Relaxed point defects in SiC (P63mc)

Each is one defect in a periodic cell, named by the atoms that it adds and removes. Nearby atoms may have rearranged, and its site needn't be the most stable one. Unless it was free, the lattice is the bulk crystal's, which may come from another functional.

One interstitial Fe atom (C54FeSi54, charge +1, atomic moments summing to 2.8 μB), loosely relaxed in r2SCAN:
109
Lattice="9.2355 0 0 4.6177 7.9982 0 0 0 15.1058" pbc="T T T"
C 3.068 1.771 0.603
C 6.147 1.771 0.602
C 9.223 1.771 0.602
C 4.607 4.437 0.602
C 7.685 4.437 0.599
C 10.763 4.438 0.602
C 6.145 7.102 0.601
C 9.225 7.102 0.603
C 12.302 7.103 0.609
Si 3.071 1.774 2.483
Si 6.156 1.777 2.481
Si 9.221 1.778 2.48
Si 4.616 4.444 2.481
Si 7.688 4.44 2.478
Si 10.761 4.444 2.481
Si 6.149 7.098 2.48
Si 9.227 7.099 2.481
Si 12.306 7.106 2.492
C 1.529 0.885 3.096
C 4.617 0.885 3.098
C 7.691 0.889 3.12
C 3.073 3.558 3.098
C 6.155 3.556 3.112
C 9.226 3.555 3.112
C 4.614 6.219 3.121
C 7.69 6.215 3.112
C 10.768 6.219 3.121
Si 1.484 0.859 4.953
Si 4.668 0.857 4.956
Si 7.695 0.893 5.003
Si 3.075 3.619 4.956
Si 6.169 3.564 4.991
Si 9.213 3.567 4.992
Si 4.619 6.221 5.004
Si 7.693 6.199 4.992
Si 10.769 6.221 5.003
C 9.228 -0.001 5.638
C 4.657 2.694 5.603
C 7.695 2.671 5.642
C 10.738 2.703 5.597
C 6.158 5.334 5.641
C 9.233 5.334 5.64
C 12.315 5.35 5.636
C 7.706 7.953 5.596
C 10.788 7.996 5.637
Fe 3.059 1.768 6.557
Si 7.692 2.663 7.533
Si 6.15 5.334 7.532
Si 9.236 5.335 7.531
Si 12.311 5.343 7.529
Si 10.781 7.994 7.529
Si 13.842 7.994 7.53
Si 4.714 2.725 7.601
Si 10.671 2.727 7.62
Si 7.695 7.883 7.621
C 1.516 0.877 8.178
C 4.627 0.879 8.175
C 7.69 0.89 8.162
C 3.072 3.571 8.175
C 6.192 3.578 8.2
C 9.186 3.581 8.201
C 4.614 6.218 8.162
C 7.692 6.167 8.201
C 10.768 6.219 8.163
Si 1.528 0.882 10.078
Si 4.611 0.884 10.076
Si 7.686 0.883 10.058
Si 3.07 3.552 10.076
Si 6.156 3.555 10.09
Si 9.215 3.556 10.093
Si 4.607 6.216 10.057
Si 7.687 6.204 10.093
Si 10.766 6.217 10.058
C 3.067 1.771 10.682
C 6.148 1.771 10.684
C 9.221 1.771 10.684
C 4.608 4.439 10.684
C 7.683 4.436 10.71
C 10.761 4.438 10.683
C 6.145 7.099 10.684
C 9.224 7.1 10.683
C 12.302 7.103 10.676
Si 3.064 1.768 12.576
Si 6.144 1.767 12.576
Si 9.22 1.767 12.576
Si 4.603 4.436 12.577
Si 7.681 4.434 12.589
Si 10.76 4.436 12.576
Si 6.141 7.1 12.577
Si 9.223 7.099 12.576
Si 12.299 7.1 12.569
C 4.6 2.654 13.189
C 7.679 2.653 13.194
C 10.757 2.654 13.19
C 6.139 5.321 13.194
C 9.218 5.32 13.193
C 12.297 5.321 13.191
C 7.679 7.986 13.191
C 10.758 7.986 13.19
C 13.835 7.985 13.19
Si 4.605 2.658 15.081
Si 7.682 2.656 15.081
Si 10.761 2.658 15.082
Si 6.142 5.324 15.081
Si 9.223 5.324 15.081
Si 12.3 5.325 15.083
Si 7.683 7.989 15.082
Si 10.762 7.989 15.082
Si 13.838 7.989 15.082

One interstitial Fe atom (C54FeSi54, charge +3, atomic moments summing to 2.6 μB), loosely relaxed in r2SCAN:
109
Lattice="9.2355 0 0 4.6177 7.9982 0 0 0 15.1058" pbc="T T T"
C 3.075 1.791 0.594
C 6.151 1.782 0.619
C 9.231 1.781 0.616
C 4.613 4.45 0.624
C 7.691 4.444 0.616
C 10.769 4.449 0.623
C 6.147 7.11 0.593
C 9.235 7.112 0.599
C 12.309 7.114 0.625
Si 3.109 1.924 2.412
Si 6.05 7.048 2.417
Si 9.341 7.069 2.424
Si 6.206 1.815 2.48
Si 9.206 1.816 2.48
Si 7.708 4.42 2.482
Si 4.625 4.453 2.498
Si 10.772 4.455 2.496
Si 12.314 7.121 2.499
C 1.482 0.903 3.141
C 4.678 0.921 3.135
C 3.079 3.592 3.15
C 6.159 3.57 3.147
C 9.243 3.566 3.144
C 7.691 6.174 3.147
C 10.793 6.219 3.15
C 7.703 0.89 3.153
C 4.594 6.215 3.151
Fe 3.078 0.05 3.743
Si 7.705 0.912 5.047
Si 3.083 3.58 5.045
Si 6.172 3.573 5.041
Si 9.234 3.568 5.041
Si 4.616 6.232 5.048
Si 10.785 6.23 5.045
Si 1.443 0.962 5.142
Si 4.738 0.976 5.139
Si 7.7 6.123 5.117
C 3.086 0.01 5.697
C 6.188 0.006 5.679
C 9.22 0.007 5.684
C 4.629 2.716 5.679
C 7.704 2.685 5.662
C 10.778 2.708 5.674
C 6.145 5.339 5.68
C 9.259 5.335 5.674
C 12.321 5.35 5.66
Si 3.086 0.009 7.619
Si 6.172 0.009 7.589
Si 9.229 0.008 7.589
Si 4.623 2.691 7.588
Si 7.7 2.68 7.571
Si 10.777 2.69 7.584
Si 6.152 5.341 7.585
Si 9.248 5.339 7.582
Si 12.317 5.346 7.567
C 1.539 0.901 8.18
C 4.624 0.903 8.183
C 7.698 0.903 8.192
C 3.079 3.569 8.185
C 6.16 3.566 8.191
C 9.235 3.564 8.189
C 4.616 6.23 8.188
C 7.698 6.225 8.184
C 10.778 6.231 8.186
Si 1.537 0.896 10.083
Si 4.617 0.897 10.085
Si 7.693 0.897 10.081
Si 3.076 3.565 10.077
Si 6.154 3.562 10.08
Si 9.232 3.562 10.078
Si 4.613 6.227 10.078
Si 7.694 6.226 10.084
Si 10.774 6.228 10.078
C 3.074 1.784 10.693
C 6.152 1.783 10.696
C 9.231 1.783 10.694
C 4.613 4.449 10.694
C 7.692 4.447 10.694
C 10.77 4.449 10.692
C 6.152 7.114 10.694
C 9.231 7.115 10.694
C 12.309 7.115 10.695
Si 3.067 1.777 12.573
Si 6.146 1.776 12.573
Si 9.225 1.775 12.571
Si 4.605 4.446 12.571
Si 7.685 4.443 12.572
Si 10.764 4.445 12.57
Si 6.145 7.109 12.575
Si 9.225 7.109 12.575
Si 12.302 7.107 12.573
C 4.606 2.666 13.198
C 7.685 2.664 13.201
C 10.761 2.667 13.199
C 6.145 5.329 13.199
C 9.223 5.329 13.201
C 12.301 5.331 13.205
C 7.684 7.997 13.205
C 10.763 7.997 13.202
C 13.839 7.997 13.2
Si 3.072 0.004 15.077
Si 6.165 0.007 15.073
Si 9.216 0.006 15.071
Si 4.625 2.686 15.067
Si 7.691 2.671 15.073
Si 10.758 2.683 15.069
Si 6.149 5.322 15.07
Si 9.231 5.325 15.072
Si 12.308 5.337 15.084
